Relaxed structures: Fm-3m SrO(100) on Pnma SrCaGe(001)

6 cells of SrO(100) on 2 of SrCaGe(001), with [001] along [010]; the film is strained by +4.7% and −4.4% in the plane and +0.3% along its normal. The learned potential PET-MAD placed the film on the substrate, for up to three pairs of terminations. DFT then relaxed up to 6 Å on each side of the interface, with the rest of the substrate held and the rest of the film rigid, and the same atoms of each slab alone.

The interface (20 Ca, 20 Ge, 42 O and 62 Sr atoms), relaxed in r2SCAN+rVV10:
144
Lattice="4.9227 0 0 0 16.178 0 0 0 53.76" pbc="T T F"
Sr 3.694 3.718 7.287
Sr 3.694 11.807 7.287
Ge 1.229 1.967 8.122
Ca 1.225 7.097 8.104
Ge 1.229 10.056 8.122
Ca 1.225 15.186 8.104
Ca 3.692 1.132 9.588
Ca 3.692 9.221 9.588
Ge 3.687 6.144 9.723
Ge 3.687 14.233 9.723
Sr 1.23 3.943 10.52
Sr 1.23 12.032 10.52
Sr 1.232 7.968 11.792
Sr 1.232 16.057 11.792
Ge 3.692 2.159 12.478
Ge 3.692 10.248 12.478
Ca 3.692 5.239 12.768
Ca 3.692 13.328 12.768
Ca 1.231 2.85 14.122
Ca 1.231 10.939 14.122
Ge 1.231 5.931 14.412
Ge 1.231 14.02 14.412
Sr 3.692 0.174 15.077
Sr 3.692 8.263 15.077
Sr 3.692 4.219 16.371
Sr 3.692 12.308 16.371
Ge 1.231 1.886 17.036
Ge 1.231 9.975 17.036
Ca 1.231 6.894 17.326
Ca 1.231 14.983 17.326
Ca 3.692 1.195 18.679
Ca 3.692 9.284 18.679
Ge 3.692 6.203 18.97
Ge 3.692 14.292 18.97
Sr 1.231 3.87 19.634
Sr 1.231 11.959 19.634
Sr 1.231 7.915 20.929
Sr 1.231 16.004 20.929
Ge 3.692 2.159 21.594
Ge 3.692 10.248 21.594
Ca 3.692 5.239 21.884
Ca 3.692 13.328 21.884
Ca 1.231 2.85 23.237
Ca 1.231 10.939 23.237
Ge 1.231 5.931 23.527
Ge 1.231 14.02 23.527
Sr 3.691 8.256 24.177
Sr 3.692 0.12 24.31
Sr 3.691 4.201 25.336
Sr 3.69 12.384 25.43
Ge 1.228 9.93 26.15
Ge 1.226 2.052 26.279
Ca 1.228 7.005 26.274
Ca 1.228 15.231 26.779
Ge 3.69 6.191 27.694
Ca 3.685 9.02 27.911
Ge 3.689 14.162 28.044
Ca 3.686 1.609 28.065
Sr 1.226 12.003 28.357
Sr 1.227 4.547 28.513
O 3.678 2.354 30.294
O 1.216 11.091 30.743
Sr 3.681 5.755 30.845
Sr 1.217 8.498 30.761
O 1.22 5.141 30.932
O 3.678 8.523 30.922
Sr 3.675 16.044 30.942
Sr 1.215 2.489 31.013
Sr 1.212 13.813 31.041
Sr 3.677 11.175 31.095
O 1.214 0.077 31.288
O 3.674 13.579 31.417
O 1.213 8.267 33.376
O 1.212 2.823 33.534
Sr 1.214 5.516 33.451
O 3.675 5.544 33.466
Sr 3.674 8.293 33.491
O 3.673 0.251 33.646
Sr 3.673 2.815 33.605
O 3.674 10.909 33.599
Sr 1.212 11.006 33.581
Sr 1.211 0.121 33.66
O 1.211 13.596 33.659
Sr 3.672 13.691 33.711
O 1.208 0.169 36.165
Sr 3.67 0.169 36.165
Sr 1.208 2.865 36.165
O 3.67 2.865 36.165
O 1.208 5.561 36.165
Sr 3.67 5.561 36.165
Sr 1.208 8.258 36.165
O 3.67 8.258 36.165
O 1.208 10.954 36.165
Sr 3.67 10.954 36.165
Sr 1.208 13.65 36.165
O 3.67 13.65 36.165
Sr 1.208 0.169 38.748
O 3.67 0.169 38.748
O 1.208 2.865 38.748
Sr 3.67 2.865 38.748
Sr 1.208 5.561 38.748
O 3.67 5.561 38.748
O 1.208 8.258 38.748
Sr 3.67 8.258 38.748
Sr 1.208 10.954 38.748
O 3.67 10.954 38.748
O 1.208 13.65 38.748
Sr 3.67 13.65 38.748
O 1.208 0.169 41.331
Sr 3.67 0.169 41.331
Sr 1.208 2.865 41.331
O 3.67 2.865 41.331
O 1.208 5.561 41.331
Sr 3.67 5.561 41.331
Sr 1.208 8.258 41.331
O 3.67 8.258 41.331
O 1.208 10.954 41.331
Sr 3.67 10.954 41.331
Sr 1.208 13.65 41.331
O 3.67 13.65 41.331
Sr 1.207 0.173 43.914
O 3.669 0.162 43.915
O 1.207 2.858 43.915
Sr 3.669 2.869 43.914
Sr 1.207 5.566 43.914
O 3.669 5.555 43.915
O 1.207 8.251 43.915
Sr 3.669 8.262 43.914
O 3.669 10.947 43.915
Sr 1.207 10.958 43.914
O 1.207 13.644 43.915
Sr 3.669 13.655 43.914
O 1.207 0.155 46.397
O 3.668 2.852 46.397
O 1.207 5.548 46.397
O 3.668 8.244 46.397
O 1.207 10.941 46.397
O 3.668 13.637 46.397
Sr 3.669 0.168 46.471
Sr 1.207 2.864 46.471
Sr 3.669 5.56 46.471
Sr 1.207 8.257 46.471
Sr 3.669 10.953 46.471
Sr 1.207 13.649 46.471

The strained slab of Fm-3m SrO(100) alone (42 O and 42 Sr atoms), relaxed in r2SCAN+rVV10:
84
Lattice="4.9227 0 0 0 16.178 0 0 0 28.8" pbc="T T F"
Sr 3.682 0.184 6.695
Sr 1.221 2.88 6.696
Sr 3.682 5.574 6.696
Sr 1.221 8.27 6.695
Sr 3.682 10.969 6.695
Sr 1.221 13.665 6.695
O 1.221 0.106 6.756
O 3.682 2.803 6.756
O 1.221 5.5 6.757
O 3.682 8.195 6.757
O 1.221 10.892 6.757
O 3.682 13.588 6.756
Sr 1.221 0.162 9.245
O 3.682 0.157 9.219
O 1.221 2.853 9.218
Sr 3.682 2.859 9.246
O 3.682 5.548 9.219
Sr 1.221 5.556 9.246
O 1.221 8.245 9.219
Sr 3.682 8.252 9.245
Sr 1.221 10.948 9.245
O 3.682 10.943 9.219
O 1.221 13.639 9.219
Sr 3.682 13.644 9.245
O 1.222 0.159 11.818
Sr 3.683 0.159 11.818
Sr 1.222 2.856 11.818
O 3.683 2.856 11.818
O 1.222 5.552 11.818
Sr 3.683 5.552 11.818
Sr 1.222 8.248 11.818
O 3.683 8.248 11.818
O 1.222 10.944 11.818
Sr 3.683 10.944 11.818
Sr 1.222 13.641 11.818
O 3.683 13.641 11.818
Sr 1.222 0.159 14.402
O 3.683 0.159 14.402
O 1.222 2.856 14.402
Sr 3.683 2.856 14.402
Sr 1.222 5.552 14.402
O 3.683 5.552 14.402
O 1.222 8.248 14.402
Sr 3.683 8.248 14.402
Sr 1.222 10.944 14.402
O 3.683 10.944 14.402
O 1.222 13.641 14.402
Sr 3.683 13.641 14.402
O 1.222 0.159 16.985
Sr 3.683 0.159 16.985
Sr 1.222 2.856 16.985
O 3.683 2.856 16.985
O 1.222 5.552 16.985
Sr 3.683 5.552 16.985
Sr 1.222 8.248 16.985
O 3.683 8.248 16.985
O 1.222 10.944 16.985
Sr 3.683 10.944 16.985
Sr 1.222 13.641 16.985
O 3.683 13.641 16.985
Sr 1.221 0.164 19.568
O 3.682 0.152 19.569
O 1.221 2.849 19.569
Sr 3.682 2.86 19.568
O 3.682 5.545 19.569
Sr 1.221 5.556 19.568
O 1.221 8.242 19.569
Sr 3.682 8.252 19.568
Sr 1.221 10.949 19.568
O 3.682 10.938 19.569
O 1.221 13.634 19.569
Sr 3.682 13.645 19.568
O 1.221 0.146 22.05
Sr 3.682 0.158 22.124
O 3.682 2.842 22.05
Sr 1.221 2.854 22.124
O 1.221 5.539 22.05
Sr 3.682 5.551 22.124
Sr 1.221 8.247 22.124
O 3.682 8.235 22.05
O 1.221 10.931 22.05
Sr 3.682 10.944 22.124
Sr 1.221 13.64 22.124
O 3.682 13.628 22.05
